Relaxed structures: WTe2 on Mo0.75W0.25S2

In the stack, the two sheets are strained by up to about 3% to share a cell.

The stack (Mo12S32Te26W17), relaxed in r2SCAN+rVV10:
87
Lattice="12.7349 0 0 -6.3675 11.0288 0 0 0 24.3574" pbc="T T F"
S 0.003 1.839 7.003
S 3.18 1.84 7.004
S 6.37 1.839 7.004
S 9.548 1.84 7.004
S -1.592 4.595 7.002
S 1.592 4.593 7.003
S 4.776 4.596 7.002
S 7.96 4.593 7.004
S -3.181 7.354 7.003
S -0.004 7.355 7.003
S 3.186 7.354 7.003
S 6.364 7.355 7.004
S -4.776 10.11 7.003
S -1.592 10.107 7.004
S 1.592 10.11 7.002
S 4.776 10.107 7.004
Mo -1.591 2.762 8.557
W 1.593 2.758 8.558
Mo 4.776 2.764 8.559
W 7.96 2.757 8.56
Mo -3.178 5.51 8.557
Mo -0.005 5.512 8.555
Mo 3.189 5.513 8.556
Mo 6.363 5.512 8.559
Mo -4.776 8.277 8.559
W -1.593 8.271 8.557
Mo 1.591 8.278 8.556
W 4.776 8.272 8.559
Mo -6.362 11.026 8.559
Mo -3.189 11.026 8.559
Mo 0.004 11.026 8.558
Mo 3.178 11.026 8.559
S 0.005 1.84 10.112
S 3.183 1.842 10.116
S 6.369 1.839 10.117
S 9.549 1.838 10.116
S -1.59 4.593 10.109
S 1.594 4.596 10.107
S 4.776 4.598 10.115
S 7.962 4.59 10.115
S -3.181 7.35 10.11
S -0.004 7.353 10.107
S 3.184 7.355 10.109
S 6.365 7.354 10.116
S -4.776 10.11 10.116
S -1.593 10.106 10.113
S 1.588 10.11 10.114
S 4.775 10.108 10.114
Te 2.269 0.735 13.753
Te 11.573 1.584 13.755
Te 8.145 2.433 13.752
Te 4.719 3.278 13.753
Te 1.288 4.126 13.758
Te -2.142 4.979 13.758
Te 7.167 5.825 13.753
Te 3.741 6.671 13.756
Te 0.312 7.524 13.76
Te -3.118 8.374 13.755
Te 6.188 9.219 13.753
Te 2.761 10.068 13.754
Te -0.667 10.918 13.754
W 0.31 0.17 15.558
W 9.616 1.019 15.559
W 6.188 1.867 15.559
W 2.759 2.714 15.559
W -0.671 3.563 15.559
W 8.635 4.412 15.559
W 5.209 5.259 15.559
W 1.78 6.107 15.559
W -1.649 6.958 15.558
W 7.657 7.805 15.558
W 4.229 8.654 15.558
W 0.8 9.502 15.559
W -2.628 10.351 15.558
Te 2.269 0.736 17.361
Te 11.576 1.584 17.361
Te 8.147 2.432 17.361
Te 4.718 3.281 17.361
Te 1.29 4.129 17.362
Te -2.139 4.978 17.361
Te 7.167 5.826 17.361
Te 3.739 6.674 17.361
Te 0.31 7.522 17.361
Te -3.119 8.371 17.361
Te 6.188 9.219 17.361
Te 2.759 10.068 17.361
Te -0.669 10.916 17.361
